Relaxed crystal structures

Cs2Ag2HfS4 (C222), relaxed in r2SCAN+rVV10:
{"group": "C222", "cell": {"a": 6.1, "b": 13.812, "c": 6.084}, "sites": [["Cs", "4k", 0.25, 0.25, 0.2728], ["Ag", "2a", 0, 0, 0], ["Ag", "2c", 0.5, 0, 0.5], ["Hf", "2b", 0, 0.5, 0], ["S", "8l", 0.2263, 0.3979, 0.7752]]}

Cs2Ag2GeS4 (Fddd), relaxed in r2SCAN+rVV10:
{"group": "Fddd", "origin": 1, "cell": {"a": 6.195, "b": 14.245, "c": 25.496}, "sites": [["Cs", "16g", 0, 0, 0.338], ["Ag", "16f", 0.5, 0.099, 0], ["Ge", "8a", 0, 0, 0], ["S", "32h", 0.1912, 0.0927, 0.0533]]}

Cs2Ag2GeS4 (Fddd), relaxed in r2SCAN+rVV10:
{"group": "Fddd", "origin": 1, "cell": {"a": 6.341, "b": 13.959, "c": 23.171}, "sites": [["Cs", "16g", 0, 0, 0.1848], ["Ag", "16g", 0, 0, 0.4359], ["Ge", "8a", 0, 0, 0], ["S", "32h", 0.8058, 0.0965, 0.0562]]}

K2Ag2SiS4 (Fddd), relaxed in r2SCAN+rVV10:
{"group": "Fddd", "origin": 1, "cell": {"a": 6.303, "b": 13.049, "c": 20.768}, "sites": [["K", "16g", 0, 0, 0.1867], ["Ag", "16g", 0, 0, 0.4261], ["Si", "8a", 0, 0, 0], ["S", "32h", 0.8144, 0.101, 0.0588]]}

BaAg2Hg2O4 (P4/nbm), relaxed in r2SCAN+rVV10:
{"group": "P4/nbm", "origin": 2, "cell": {"a": 6.749, "c": 7.062}, "sites": [["Ba", "2a", 0.25, 0.25, 0], ["Hg", "4h", 0.75, 0.25, 0.2192], ["Ag", "4f", 0, 0, 0.5], ["O", "8m", 0.9603, 0.0397, 0.2103]]}

BaAg2Hg2S4 (P4/nbm), relaxed in r2SCAN+rVV10:
{"group": "P4/nbm", "origin": 2, "cell": {"a": 7.879, "c": 7.992}, "sites": [["Ba", "2a", 0.25, 0.25, 0], ["Hg", "4h", 0.75, 0.25, 0.2265], ["Ag", "4f", 0, 0, 0.5], ["S", "8m", 0.9591, 0.0409, 0.2118]]}

RaAg2Hg2S4 (P4/nbm), relaxed in r2SCAN+rVV10:
{"group": "P4/nbm", "origin": 2, "cell": {"a": 7.994, "c": 8.049}, "sites": [["Ra", "2a", 0.25, 0.25, 0], ["Hg", "4h", 0.75, 0.25, 0.2306], ["Ag", "4f", 0, 0, 0.5], ["S", "8m", 0.956, 0.044, 0.2152]]}

BaAg2Hg2S4 (P4/nbm), relaxed in r2SCAN:
{"group": "P4/nbm", "origin": 2, "cell": {"a": 7.974, "c": 8.028}, "sites": [["Ba", "2a", 0.25, 0.25, 0], ["Hg", "4h", 0.75, 0.25, 0.2282], ["Ag", "4f", 0, 0, 0.5], ["S", "8m", 0.9568, 0.0432, 0.2127]]}

RaAg2Hg2S4 (I4/mcm), relaxed in r2SCAN+rVV10:
{"group": "I4/mcm", "cell": {"a": 7.966, "c": 16.355}, "sites": [["Ra", "4a", 0, 0, 0.25], ["Hg", "8g", 0, 0.5, 0.1419], ["Ag", "8h", 0.2119, 0.7119, 0], ["S", "16l", 0.2076, 0.7076, 0.1436]]}

BaAg2Hg2S4 (P-1), relaxed in r2SCAN+rVV10:
{"group": "P-1", "cell": {"a": 7.809, "b": 7.581, "c": 4.057, "alpha": 71.49, "beta": 71.78, "gamma": 87.5}, "sites": [["Ba", "1b", 0, 0, 0.5], ["Ag", "2i", 0.5193, 0.1838, 1.0438], ["Hg", "2i", 0.7638, 0.5127, 0.2898], ["S", "2i", 0.3097, 0.179, 0.6954], ["S", "2i", 0.829, 0.3012, 0.9346]]}

BaAg2Hg2S4 (Pccm), relaxed in r2SCAN+rVV10:
{"group": "Pccm", "cell": {"a": 8.187, "b": 7.909, "c": 8.071}, "sites": [["Ba", "2e", 0, 0, 0.25], ["Ag", "4q", 0.5575, 0.1835, 0], ["Hg", "4q", 0.7837, 0.564, 0], ["S", "4q", 0.2702, 0.147, 0], ["S", "4q", 0.8345, 0.2746, 0]]}

Ba2Ag2BeS4 (Fddd), relaxed in r2SCAN+rVV10:
{"group": "Fddd", "origin": 1, "cell": {"a": 6.187, "b": 12.709, "c": 20.966}, "sites": [["Ba", "16g", 0, 0, 0.1842], ["Ag", "16g", 0, 0, 0.4196], ["Be", "8a", 0, 0, 0], ["S", "32h", 0.8158, 0.1047, 0.0586]]}

Rb2Ag2GeS4 (Fddd), relaxed in r2SCAN+rVV10:
{"group": "Fddd", "origin": 1, "cell": {"a": 6.317, "b": 13.474, "c": 21.813}, "sites": [["Rb", "16g", 0, 0, 0.1866], ["Ag", "16g", 0, 0, 0.4294], ["Ge", "8a", 0, 0, 0], ["S", "32h", 0.8071, 0.101, 0.0594]]}

Tl2Ag2SiS4 (Fddd), relaxed in r2SCAN+rVV10:
{"group": "Fddd", "origin": 1, "cell": {"a": 6.333, "b": 12.581, "c": 21.195}, "sites": [["Tl", "16g", 0, 0, 0.184], ["Ag", "16g", 0, 0, 0.4281], ["Si", "8a", 0, 0, 0], ["S", "32h", 0.8144, 0.1033, 0.0581]]}

Tl2Ag2SiS4 (C2/c), relaxed in r2SCAN+rVV10:
{"group": "C2/c", "cell": {"a": 12.62, "b": 6.341, "c": 12.119, "beta": 119.64}, "sites": [["Tl", "8f", 0.2007, 0.1092, 0.1189], ["Ag", "8f", 0.0735, 0.3873, 0.394], ["Si", "4e", 0, 0.8938, 0.25], ["S", "8f", 0.0333, 0.2909, 0.6219], ["S", "8f", 0.1609, 0.0792, 0.3546]]}
